Relaxed structures: YZr on amorphous ZrO2

The learned potential PET-MAD made the oxide and the electrode by melting and quenching. DFT then relaxed the atoms toward forces of 0.1 eV/Å.

A periodic stack of oxide and electrode (O84Y22Zr63), relaxed in r2SCAN:
169
Lattice="10.5 0 0 0 10.5 0 0 0 25.5789" pbc="T T T"
Zr 0.69 5.855 0.214
Zr 9.096 9.268 0.612
O 7.668 7.682 0.658
Zr 9.727 2.288 0.759
Zr 6.484 0.996 0.889
O 4.854 2.598 1.003
O 2.987 0.414 1.15
O 0.084 4.14 1.078
O 10.434 7.616 1.059
O 4.595 8.058 1.159
O 7.651 2.755 1.294
O 10.367 0.28 1.359
Zr 6.245 4.282 1.587
O 4.417 5.473 1.617
O 7.458 9.903 1.668
O 2.316 2.793 1.895
O 1.695 5.875 2.11
O 2.167 8.609 2.206
O 7.137 5.801 2.513
Zr 6.656 7.961 2.46
Zr 1.478 10.444 2.582
Zr 3.427 7.015 2.654
O 5.611 0.903 2.828
O 10.151 2.409 2.92
Zr 4.049 2.332 3.057
Zr 1.034 4.035 3.08
Zr 0.378 7.363 3.09
O 8.777 7.782 3.145
O 5.617 3.681 3.466
O 10.115 5.502 3.614
O 4.967 7.456 3.756
O 0.251 9.317 3.895
O 2.637 0.87 3.976
O 2.946 3.942 4.077
O 6.816 9.231 4.095
Zr 8.113 6.013 4.341
O 2.084 7.076 4.399
O 8.517 0.494 4.695
Zr 6.428 0.652 4.745
Zr 9.261 2.319 4.787
Zr 8.808 8.999 4.842
O 4.689 1.938 5.115
O 0.644 3.485 5.128
O 8.293 4.071 5.253
Zr 5.887 7.841 5.547
Zr 6.192 3.575 5.553
O 6.417 5.782 5.707
O 9.533 6.943 5.756
Zr 3.385 0.365 5.914
Zr 2.64 3.683 6.043
O 5.141 9.883 5.966
Zr 2.204 7.473 6.405
O 1.973 9.514 6.366
Y 10.058 4.866 6.575
O 4.109 7.264 6.688
O 6.773 1.777 6.814
O 9.717 1.985 6.819
O 4.497 4.036 6.759
O 1.796 5.387 6.831
O 2.356 1.823 6.93
Zr 8.502 7.682 7.525
Y 0.504 0.321 7.602
Y 5.269 5.743 8.017
Y 6.266 10.206 7.967
Zr 8.242 2.249 8.249
Zr 1.619 5.6 9.034
Y 3.425 1.835 9.055
Zr 8.734 5.238 9.295
Zr 0.035 7.966 9.784
Y 3.246 8.645 9.834
Zr 8.676 9.959 9.878
Zr 0.486 3.191 10.19
Zr 6.938 7.49 10.405
Zr 6.516 4.189 10.673
Zr 0.908 0.292 10.971
Zr 3.302 3.93 11.181
Y 5.574 0.091 11.565
Zr 4.514 6.343 11.586
Y 8.611 1.941 11.857
Zr 1.493 6.372 11.896
Zr 9.231 5.18 12.155
Y 9.292 8.485 12.778
Zr 2.848 1.562 12.913
Zr 5.635 2.772 13.192
Zr 0.651 3.491 13.398
Y 2.6 8.75 13.515
Y 6.719 5.572 13.842
Zr 5.891 8.256 13.848
Y 3.272 4.585 14.306
Zr 4.648 0.319 14.697
Zr 0.27 6.321 14.651
Y 7.557 0.339 14.79
Y 0.313 0.573 14.809
Zr 8.86 3.637 14.869
Y 6.026 3.024 16.408
Y 4.38 6.356 16.671
Y 8.16 6.72 16.678
Y 0.892 4.513 16.942
Y 2.638 1.51 17.17
Y 1.587 8.586 17.338
Y 5.535 9.345 17.418
Y 9.589 1.689 17.988
O 6.329 3.536 18.507
O 4.435 5.566 18.793
O 5.311 0.413 18.931
O 2.438 10.13 18.89
O 8.037 5.975 18.986
O 1.363 5.23 19.107
O 3.019 2.264 19.304
O 6.717 8.717 19.285
O 9.785 3.987 19.401
Zr 6.157 6.775 19.424
O 7.931 1.731 19.522
O 1.033 7.836 19.484
Zr 4.629 3.611 19.62
Zr 10.081 6.224 19.554
O 0.342 1.434 19.775
Zr 2.854 6.535 19.826
Zr 7.819 3.759 19.922
Zr 1.245 3.238 20.056
Zr 6.947 0.1 20.16
Zr 0.701 9.975 20.186
Zr 3.733 0.517 20.256
O 9.075 9.718 20.35
O 4.606 7.341 20.695
O 3.083 4.401 20.812
O 6.091 4.66 20.867
O 5.097 2.052 21.075
O 9.652 6.232 21.468
O 2.106 0.521 21.562
O 5.032 10.018 21.627
O 2.301 6.693 21.818
O 8.362 3.321 21.895
O 0.81 3.761 22.069
O 0.478 9.004 22.144
O 7.36 0.36 22.216
Zr 8.861 9.36 22.327
O 7.199 8.121 22.425
Zr 5.115 8.082 22.462
Zr 2.54 4.7 22.813
O 9.848 0.668 22.888
Zr 5.885 4.311 22.994
Zr 9.564 4.838 22.997
Zr 4.962 1.175 23.088
O 7.514 5.455 23.057
O 4.407 5.748 23.12
O 3.925 3.117 23.339
Zr 1.617 7.806 23.34
Zr 8.319 1.879 23.388
O 3.432 8.778 23.37
Zr 1.275 0.535 23.485
O 0.933 5.826 23.694
O 6.385 2.442 23.842
O 3.236 0.875 24.17
O 9.063 8.627 24.26
O 9.332 3.246 24.413
Zr 7.633 7.057 24.36
O 5.601 7.553 24.402
O 1.389 9.496 24.704
O 9.312 5.906 24.784
O 5.394 0.022 25.015
O 1.025 1.947 24.995
O 2.679 4.572 25.069
O 6.021 4.94 25.157
O 2.51 7.225 25.236
O 8.378 0.81 25.281
Zr 4.328 6.18 25.305
Zr 2.939 2.539 25.531
Zr 3.489 9.428 25.503

A periodic stack of oxide and electrode (O84Y22Zr63), relaxed in r2SCAN:
169
Lattice="10.5 0 0 0 10.5 0 0 0 25.217" pbc="T T T"
Zr 3.935 0.052 0.293
Zr 1.927 3.499 0.315
O 2.8 1.661 0.4
Zr 6.966 5.534 0.451
Zr 9.193 9.05 0.793
Zr 9.184 3.286 1.045
O 7.161 2.833 1.163
O 0.362 2.188 1.253
O 0.365 4.706 1.273
O 3.16 6.959 1.339
O 8.385 0.476 1.368
O 5.469 1.066 1.356
O 0.105 7.278 1.606
O 0.339 9.842 1.813
O 3.281 3.849 1.934
O 8.476 5.171 2.032
Zr 1.916 8.514 2.071
O 5.875 5.235 2.236
O 7.931 8.374 2.185
O 3.527 9.841 2.224
Zr 3.663 1.857 2.404
Zr 7.064 1.247 2.821
Zr 3.897 5.691 2.751
Zr 10.387 1.061 2.888
O 8.894 2.538 3.04
Zr 0.005 5.831 3.128
O 1.886 1.254 3.266
O 1.932 5.856 3.631
O 5.933 10.119 3.566
Zr 7.34 4.574 3.682
O 4.544 7.418 3.731
O 6.409 2.775 4.032
O 2.051 8.737 4.039
Zr 7.299 8.677 4.02
O 8.472 10.495 4.022
Zr 4.115 9.364 4.341
O 7.201 6.586 4.448
O 10.156 7.45 4.405
O 4.098 1.644 4.467
O 9.26 4.791 4.508
O 4.246 4.749 4.645
O 1.214 3.445 4.877
O 0.048 1.211 5.015
Zr 2.15 1.521 5.363
Zr 5.311 6.431 5.596
Zr 2.389 4.891 5.749
O 5.607 8.593 5.658
Zr 5.179 2.983 5.781
O 6.584 4.579 5.88
Zr 8.934 6.47 5.888
Zr 1.247 7.911 5.893
O 8.292 8.578 5.949
O 3.08 10.2 6.023
Zr 9.178 10.462 6.006
Zr 10.077 3.257 6.114
O 0.598 5.883 6.125
O 3.174 6.929 6.16
O 3.2 2.963 6.497
O 0.269 9.544 6.862
O 5.613 1.471 7.061
O 9.072 1.715 7.147
O 9.057 4.726 7.205
Y 6.652 8.56 7.592
Y 3.904 0.277 8.046
Y 7.116 5.253 8.203
Zr 0.305 5.523 8.252
Y 7.282 1.299 8.441
Zr 2.29 3.325 8.421
Y 3.516 6.619 8.45
Zr 9.802 8.337 8.51
Y 0.3 0.991 8.656
Y 4.696 3.5 10.474
Zr 7.685 9.189 10.666
Zr 0.497 3.447 10.921
Zr 1.281 8.46 10.873
Zr 2.594 0.928 11.077
Y 4.373 8.663 11.091
Y 7.943 3.19 11.162
Zr 2.433 5.644 11.249
Y 9.358 6.394 11.299
Zr 5.811 0.877 11.682
Y 6.129 6.062 11.711
Y 9.966 0.594 11.824
Y 2.733 3.167 13.46
Zr 6.498 8.722 13.476
Zr 0.908 6.542 13.621
Zr 9.651 8.724 13.714
Zr 2.345 9.35 13.677
Zr 9.391 3.508 13.802
Zr 6.211 3.349 14.04
Zr 4.67 0.597 14.341
Zr 7.832 0.918 14.252
Y 3.912 6.264 14.261
Zr 0.376 1.089 14.832
Y 7.873 6.049 14.997
Y 0.839 4.248 16.132
Zr 7.967 9.243 16.201
Y 4.784 8.473 16.529
Y 0.92 8.408 16.62
Zr 8.092 3.158 16.7
Y 4.934 4.058 16.941
Zr 5.897 0.929 16.98
Y 2.721 0.84 17.099
O 9.352 8.806 18.14
Y 9.627 0.675 18.239
O 0.956 4.56 18.222
O 4.635 10.008 18.224
Y 7.927 6.835 18.258
O 6.235 2.635 18.404
O 1.496 7.578 18.703
O 3.857 4.241 18.849
O 9.049 2.803 18.871
Zr 2.545 5.764 18.954
Zr 3.022 9.104 19.365
Zr 6.341 9.718 19.545
O 2.701 0.94 19.615
O 3.913 7.109 19.627
Zr 4.245 2.468 19.798
Zr 10.241 4.287 19.774
O 9.576 6.444 19.799
Zr 0.051 8.535 19.812
O 7.951 0.412 19.901
O 6.74 7.605 19.914
Zr 7.348 2.558 20.205
O 10.37 0.226 20.293
O 5.576 1.059 20.618
O 1.529 5.267 20.645
O 4.649 9.195 20.747
O 5.772 3.614 20.984
O 1.715 9.159 20.99
O 0.287 2.877 21.227
O 8.52 4.4 21.171
Zr 5.128 7.19 21.301
Zr 1.593 1.218 21.366
O 3.109 2.788 21.521
O 9.465 8.413 21.635
Zr 8.747 6.475 21.682
Zr 8.905 10.485 21.865
O 8.251 1.913 22.007
O 6.927 9.603 22.071
O 4.139 5.63 22.31
Zr 5.019 10.487 22.411
O 6.929 6.801 22.461
Zr 2.004 5.027 22.638
O 2.984 0.157 22.819
O 0.273 0.261 22.791
O 10.253 5.708 22.801
O 2.205 7.211 22.808
Zr 9.433 3.427 22.943
Zr 4.978 3.674 22.908
O 4.755 8.26 23.034
Zr 1.479 9.064 23.15
O 5.597 1.758 23.439
O 0.786 3.496 23.753
Zr 6.79 8.331 23.898
O 3.316 3.896 24.012
O 6.22 4.442 24.199
O 8.233 9.864 24.288
O 8.785 2.219 24.458
Zr 3.573 7.042 24.48
O 0.084 8.269 24.452
O 5.702 10.022 24.497
O 8.849 4.733 24.691
O 1.85 5.729 24.698
O 2.709 8.883 24.933
Zr 7.064 1.209 24.973
Zr 10.341 6.222 24.974
O 8.245 7.218 25.006
O 5.595 7.001 25.112

A periodic stack of oxide and electrode (O84Y22Zr63), relaxed in r2SCAN:
169
Lattice="10.5 0 0 0 10.5 0 0 0 25.0035" pbc="T T T"
Zr 4.081 3.859 0.067
Zr 7.734 9.356 0.095
Zr 7.695 2.054 0.184
O 9.485 3.28 0.417
O 1.773 7.987 0.507
O 5.685 5.045 0.573
O 9.747 8.934 0.897
O 1.027 0.621 0.97
O 2.944 5.409 0.984
O 8.633 0.511 1.129
O 6.095 0.231 1.448
O 3.455 10.192 1.384
O 1.615 3.09 1.617
O 0.202 5.69 1.579
O 8.058 5.496 1.748
O 4.235 2.629 1.791
O 4.598 7.841 1.852
O 7.376 2.894 1.998
Zr 6.015 6.396 2.026
Zr 9.334 7.209 2.021
O 7.227 8.175 2.014
Zr 2.645 1.405 2.337
Zr 2.488 8.54 2.344
Zr 10.078 10.444 2.467
Zr 9.213 3.816 2.558
Zr 1.881 4.955 2.689
O 0.388 8.458 2.851
Zr 5.868 1.982 3
Zr 5.535 9.311 3.02
O 10.049 1.918 3.157
O 2.055 6.874 3.515
O 1.761 10.339 3.454
O 4.472 0.592 3.66
O 0.272 4.253 3.944
O 5.53 6.532 3.988
O 9.278 6.808 4.04
O 3.84 8.783 4.115
O 3.222 4.827 4.198
O 2.522 2.143 4.268
O 8.129 4.086 4.285
O 9.346 9.85 4.254
O 7.151 1.157 4.362
O 5.466 3.257 4.458
O 6.585 8.989 4.737
Zr 0.16 8.12 4.911
Zr 0.533 2.243 4.99
Zr 3.523 6.777 5.048
Zr 3.016 0.024 5.273
Zr 7.122 2.855 5.696
Zr 3.786 3.545 5.67
Zr 9.486 4.877 5.653
Zr 6.487 7.139 5.821
O 2.059 8.566 5.823
Zr 7.936 10.137 5.786
O 9.329 2.451 6.035
O 1.206 0.68 6.195
O 0.282 6.445 6.216
O 1.475 3.55 6.331
O 3.869 1.579 6.543
O 8.024 6.041 6.507
O 9.722 9.062 6.528
O 4.677 7.702 6.767
O 7.121 1.197 7.016
O 5.72 3.769 7.036
Zr 1.495 5.274 7.619
Zr 4.513 5.595 7.837
Y 9.195 7.405 7.899
Zr 2.751 8.098 7.898
Y 2.13 2.009 8.018
Zr 0.344 10.073 8.018
Y 8.936 2.051 8.282
Y 5.413 1.919 8.427
Y 7.403 4.839 8.445
Y 5.87 8.615 8.71
Zr 2.696 4.414 9.974
Zr 2.921 9.986 10.105
Y 0.695 7.959 10.53
Y 10.12 4.694 10.638
Zr 8.677 9.993 10.707
Zr 3.797 7.092 10.773
Zr 7.558 2.539 11.195
Zr 5.338 4.42 11.171
Y 0.47 1.418 11.327
Y 7.479 7.04 11.344
Zr 3.629 1.943 11.38
Y 5.925 10.127 11.95
Zr 2.838 4.608 12.855
Y 3.075 9.139 13.387
Zr 7.652 4.638 13.564
Zr 5.189 2.519 13.736
Y 0.428 6.747 13.656
Zr 0.013 3.638 13.905
Y 8.11 1.213 14.04
Zr 0.07 9.909 14.162
Zr 2.3 1.679 14.261
Y 5.011 6.484 14.285
Zr 7.822 7.989 14.339
Zr 5.714 10.003 15.512
Y 2.328 4.539 16.015
Y 9.052 5.644 16.441
Y 5.95 3.869 16.605
Y 10.114 1.825 16.681
Y 1.806 8.313 16.664
Zr 8.907 9.216 16.682
Zr 6.344 7.42 17.08
Y 3.01 1.375 17.389
O 1.911 6.141 17.719
O 3.65 3.592 17.963
O 10.395 8.286 18.339
O 2.41 9.783 18.315
O 6.813 2.857 18.526
O 4.641 7.533 18.47
O 0.994 1.729 18.629
Zr 3.791 5.768 18.584
O 4.765 1.079 18.842
O 9.72 4.397 18.944
Zr 4.409 9.489 18.878
Y 7.287 0.654 18.966
Zr 0.458 10.098 19.169
Zr 7.666 4.723 19.277
Zr 0.422 6.352 19.334
Zr 4.968 3.086 19.537
Zr 8.142 8.03 19.771
O 6.277 9.312 19.889
Zr 0.36 3.007 20.085
O 6.84 6.415 20.171
O 1.923 7.511 20.205
O 9.097 9.925 20.303
O 1.413 4.768 20.414
O 4.126 5.042 20.503
O 9.624 6.899 20.852
O 9.375 2.188 21.038
O 6.426 3.843 20.954
O 3.797 9.718 20.968
O 1.229 10.445 21.069
O 6.95 0.982 21.263
O 4.043 2.465 21.331
O 1.562 2.596 21.76
Zr 5.772 5.802 21.796
Zr 2.788 4.25 21.947
Zr 2.63 8.084 21.927
O 7.577 8.476 21.94
Zr 5.772 9.433 21.947
O 4.76 7.583 22.02
Zr 8.95 0.498 22.057
Zr 2.739 0.865 22.1
Zr 6.044 2.401 22.518
O 4.842 0.62 22.789
O 7.455 5.893 22.833
O 2.651 6.181 22.814
Zr 9.143 7.345 22.817
O 4.713 4.276 23.082
O 0.787 7.84 23.091
O 2.602 9.73 23.43
O 0.152 0.987 23.523
O 9.315 9.347 23.485
O 7.592 3.357 23.552
O 7.573 0.642 23.681
O 10.043 5.598 23.796
O 1.994 4.095 24.014
O 5.831 9.212 24.205
O 2.964 1.777 24.299
Zr 0.687 9.55 24.394
Zr 1.415 6.166 24.496
Zr 8.196 5.094 24.573
O 5.592 2.209 24.656
Zr 0.931 2.426 24.741
Zr 4.644 0.287 24.843
O 8.247 7.276 24.815

A periodic stack of oxide and electrode (O84Y22Zr63), relaxed in r2SCAN:
169
Lattice="10.5 0 0 0 10.5 0 0 0 24.8862" pbc="T T T"
O 5.846 3.932 0.109
Zr 7.487 5.29 0.195
Zr 3.686 9.258 0.225
O 8.517 2.969 0.422
Zr 4.03 5.677 0.416
Zr 6.755 1.97 0.549
O 7.394 10.437 0.888
O 10.346 1.301 1.144
O 8.064 7.317 1.284
O 3.38 7.435 1.281
O 0.464 3.822 1.449
O 2.409 10.261 1.405
O 10.211 9.234 1.548
O 5.038 1.556 1.64
O 5.312 9.06 1.724
O 3.232 4.274 1.775
O 0.292 6.621 1.796
O 8.02 4.647 2.147
O 5.455 5.996 2.09
Zr 9.265 2.884 2.475
Zr 0.903 0.169 2.632
O 7.481 1.847 2.654
Zr 1.321 5.191 2.845
Zr 3.899 2.656 2.895
Zr 9.399 7.851 2.941
Zr 6.43 10.432 2.889
Zr 4.471 7.522 3.043
O 2.325 1.496 3.607
Zr 6.733 5.223 3.551
O 8.119 9.578 3.664
O 10.137 1.454 3.816
O 2.848 6.581 3.802
O 10.363 4.061 3.882
O 5.229 3.78 3.961
O 7.976 6.774 4.102
O 0.379 9.277 4.08
O 0.171 6.541 4.246
O 5.283 1.174 4.284
O 2.488 4.027 4.349
O 5.266 9.05 4.302
O 5.37 6.418 4.714
O 7.738 4.089 5.005
Zr 1.067 2.627 5.059
Zr 9.335 10.352 5.374
Zr 6.363 2.618 5.526
Zr 3.775 5.191 5.517
Zr 9.349 5.555 5.53
Zr 1.144 7.882 5.586
Zr 4.238 0.001 5.752
Zr 6.499 7.851 5.841
O 7.963 1.394 6.143
O 2.617 9.3 6.142
O 0.247 1.218 6.31
O 0.158 4.039 6.427
O 2.456 6.47 6.455
O 7.919 9.223 6.499
O 5.197 4.014 6.567
O 7.797 6.463 6.673
O 5.286 1.381 6.881
O 5.277 9.2 6.923
Y 9.358 2.596 7.646
Y 1.482 0.08 7.749
Zr 1.253 5.252 7.823
Y 9.326 7.982 7.848
Y 6.853 0.144 7.898
Y 3.73 7.81 7.914
Y 6.442 5.295 8.008
Y 3.959 2.696 8.115
Zr 9.287 5.682 9.866
Zr 4.183 10.189 10.244
Y 9.778 0.161 10.345
Zr 6.8 7.476 10.33
Zr 7.587 3.094 10.424
Y 3.478 5.234 10.639
Zr 1.679 8.464 10.566
Zr 0.059 3.53 10.682
Zr 6.883 10.377 11.255
Y 2.159 1.655 11.529
Zr 5.158 2.217 11.645
Zr 0.937 6.135 12.132
Zr 9.106 8.093 12.124
Zr 4.715 8.163 12.151
Zr 5.892 5.228 12.349
Zr 9.358 1.892 12.869
Zr 8.769 4.999 12.9
Zr 4.251 0.232 13.842
Y 1.011 9.771 13.773
Zr 3.758 3.442 13.904
Zr 6.8 3.075 14.169
Zr 6.963 7.161 14.247
Zr 0.726 3.972 14.317
Y 7.552 10.271 14.31
Y 3.259 6.855 14.387
Zr 10.294 6.938 14.64
Y 1.89 1.709 16.588
Y 9.026 1.98 16.593
Y 5.441 5.014 16.648
Y 5.59 1.606 16.674
Y 5.469 8.704 16.659
Y 8.969 5.326 16.869
Y 8.94 8.717 16.91
Y 1.918 5.157 17.087
Y 1.919 8.775 17.08
O 0.034 1.59 18.224
O 5.328 0.045 18.287
O 2.356 0.228 18.323
O 7.51 1.686 18.271
O 5.258 3.218 18.282
O 2.135 3.295 18.31
O 7.102 5.308 18.299
O 0.103 8.95 18.416
O 0.196 5.443 18.522
O 5.211 8.076 18.884
Zr 7.253 3.492 19.108
Zr 7.252 10.41 19.124
O 2.583 8.21 19.193
Zr 0.153 3.466 19.33
Zr 7.095 7.111 19.259
Zr 3.686 3.082 19.515
Zr 3.865 6.686 19.53
Zr 0.533 0.177 19.636
Zr 10.253 7.219 19.585
Zr 3.828 9.908 19.567
O 8.294 8.695 19.826
O 9.186 0.537 20.532
O 8.855 3.448 20.494
O 1.218 2.038 20.585
O 4.083 1.199 20.675
O 5.58 6.286 20.718
O 8.705 6.345 20.668
O 6.4 2.926 21.011
O 0.631 4.656 21.048
O 2.072 10.228 20.976
O 0.104 8.685 21.243
O 6.865 0.076 21.27
O 3.49 3.791 21.38
O 2.903 6.78 21.376
O 4.455 8.991 21.418
Zr 8.199 1.863 21.829
Zr 8.664 9.193 21.847
Zr 9.337 5.054 22.14
Zr 2.195 8.629 22.212
Zr 2.349 1.656 22.297
Zr 5.167 0.362 22.467
Zr 2.153 5.151 22.463
Zr 5.231 7.229 22.511
O 7.045 8.179 22.625
Zr 5.496 3.67 22.711
O 0.447 6.429 22.66
O 9.478 3.077 22.872
O 7.262 4.861 22.948
O 8.863 0.275 23.147
O 4.245 2.087 23.173
O 4.304 5.302 23.242
O 3.149 10.341 23.229
O 6.696 1.832 23.355
O 1.729 3.378 23.406
O 0.844 1.078 23.635
O 3.61 7.804 23.63
O 9.17 8.424 23.974
O 1.229 8.761 24.083
O 5.487 9.709 24.096
O 9.384 5.423 24.317
Zr 0.116 2.85 24.547
O 2.033 5.787 24.539
O 5.993 6.808 24.547
Zr 10.249 10.15 24.589
Zr 0.292 6.933 24.66
Zr 7.179 8.598 24.825

A periodic stack of oxide and electrode (O84Y22Zr63), relaxed in r2SCAN:
169
Lattice="10.5 0 0 0 10.5 0 0 0 24.7285" pbc="T T T"
Zr 2.12 2.58 0.08
Zr 9.869 5.561 0.291
Zr 2.23 7.99 0.332
Zr 9.8 0.099 0.474
Zr 7.422 3.183 0.462
O 0.643 9.147 0.657
O 1.128 6.404 0.902
O 5.943 10.066 0.924
O 3.484 1.305 0.96
O 0.679 3.891 1.002
O 3.17 4.08 0.982
O 0.851 1.337 1.277
O 3.699 6.579 1.266
O 8.728 1.743 1.375
O 5.959 4.55 1.396
O 8.692 4.409 1.609
O 6.259 7.488 1.615
O 3.271 9.152 1.567
O 6.188 2.019 1.722
O 9.29 6.886 2.004
O 8.615 9.693 2.063
Zr 2.13 5.218 2.33
Zr 6.959 0.254 2.495
Zr 7.438 6.025 2.475
Zr 2.366 0.299 2.644
Zr 10.156 2.873 2.604
Zr 4.451 7.802 2.82
Zr 5.41 3.163 3.175
Zr 9.631 8.39 3.416
O 0.607 10.021 3.428
O 4.026 1.426 3.542
O 3.574 4.095 3.478
O 0.453 4.712 3.468
O 1.343 2.15 3.615
O 7.205 4.177 3.609
O 5.924 9.272 3.66
O 2.881 6.603 3.821
O 5.569 6.37 3.891
O 3.34 9.18 4.044
O 8.043 7.141 4.15
O 6.449 1.378 4.269
O 9.214 1.945 4.292
O 0.52 7.547 4.627
Zr 2.902 2.577 4.998
O 8.84 9.589 5.04
Zr 4.614 10.472 5.009
Zr 0.347 0.82 5.094
Zr 4.055 5.468 5.214
O 5.186 3.633 5.319
Zr 0.464 5.693 5.45
Zr 6.583 7.77 5.497
Zr 7.4 4.132 5.567
O 2.093 4.418 5.628
Zr 7.787 0.713 5.733
Zr 2.39 8.207 5.77
O 9.186 4.865 6.049
O 4.459 7.406 6.04
O 1.053 9.718 6.31
O 6.234 9.803 6.268
O 4.134 1.479 6.426
O 1.432 2.059 6.448
O 6.574 5.737 6.447
O 9.551 0.914 6.846
O 7.298 2.536 6.859
Y 9.716 9.105 7.359
Y 2.505 0.419 7.575
Y 5.205 2.913 7.711
Y 1.744 3.852 7.829
Y 8.409 6.051 7.896
Y 4.435 6.593 8.205
Y 8.665 1.85 8.621
Y 6.118 9.705 8.556
Zr 1.041 6.683 8.808
Y 2.63 8.746 10.074
Zr 4.053 1.216 10.562
Y 9.898 4.621 10.769
Y 9.74 8.539 10.801
Y 0.732 1.307 11.143
Y 3.103 4.503 11.124
Y 6.749 6.912 11.117
Y 6.322 3.349 11.251
Y 7.471 0.279 11.752
Zr 4.628 9.459 12.182
Zr 1.261 6.939 12.431
Zr 8.894 2.65 13.313
Zr 2.799 1.834 13.511
Zr 4.256 6.792 13.463
Zr 0.976 4.283 13.637
Zr 1.816 9.634 13.557
Zr 9.143 5.956 13.738
Zr 6.643 4.925 14.009
Zr 6.861 8.335 13.955
Zr 9.698 9.149 14.053
Y 5.783 1.735 14.576
Zr 3.745 4.295 14.717
Zr 4.327 9.245 15.038
Zr 0.168 1.302 15.481
Zr 8.073 0.185 15.619
Zr 8.786 3.763 16.064
Y 1.362 6.835 16.208
Zr 2.781 0.486 16.465
Zr 1.591 3.633 16.55
Y 8.276 7.307 16.674
Y 4.936 6.486 16.938
Zr 5.801 10.094 17.416
O 10.197 7.193 17.794
O 2.915 7.152 17.961
O 6.855 6.66 18.24
Zr 8.235 1.748 18.337
Y 4.555 2.799 18.332
O 8.153 3.931 18.329
Y 10.285 9.42 18.345
O 1.849 10.37 18.272
O 2.411 3.48 18.504
O 4.812 5.026 18.665
O 6.248 1.154 18.824
Zr 10.031 5.059 18.878
O 9.883 0.962 19.118
Zr 1.233 1.852 19.117
Zr 3.139 8.86 19.069
Zr 2.733 5.441 19.153
O 5.37 8.785 19.236
Zr 6.749 5.012 19.585
O 3.448 1.606 19.908
O 8.698 6.35 20.018
Zr 7.203 8.073 19.994
O 10.476 3.477 20.234
O 0.931 5.976 20.244
O 1.213 8.796 20.214
O 9.066 9.052 20.189
Zr 5.164 0.211 20.33
O 5.771 3.281 20.298
O 3.33 6.903 20.687
O 2.954 4.207 20.955
O 6.145 6.468 21.017
Zr 10.157 7.447 21.144
O 3.604 9.528 21.066
O 1.212 1.38 21.217
O 6.789 9.79 21.192
O 7.873 4.308 21.357
O 8.258 1.624 21.525
Zr 3.112 2.383 21.795
Zr 1.676 9.961 21.965
O 4.987 1.372 22.062
Zr 9.953 2.749 22.129
Zr 6.633 2.769 22.071
Zr 1.785 5.405 22.099
O 8.122 7.806 22.132
Zr 8.628 10.078 22.122
Zr 4.265 7.679 22.235
O 10.443 9.076 22.444
Zr 7.531 5.91 22.633
O 10.343 6.042 22.844
O 1.335 3.449 22.952
O 2.565 8.537 23.177
O 2.709 0.884 23.287
O 10.024 0.989 23.32
O 3.214 6.119 23.348
O 5.158 9.292 23.448
O 6.357 4.295 23.526
O 3.96 3.227 23.579
O 5.693 6.782 23.568
O 8.973 3.739 23.732
O 6.64 1.714 23.907
O 8.212 9.671 24.07
Zr 4.824 0.711 24.221
O 8.052 6.468 24.54
Zr 4.596 5.014 24.553
Zr 6.684 8.384 24.584
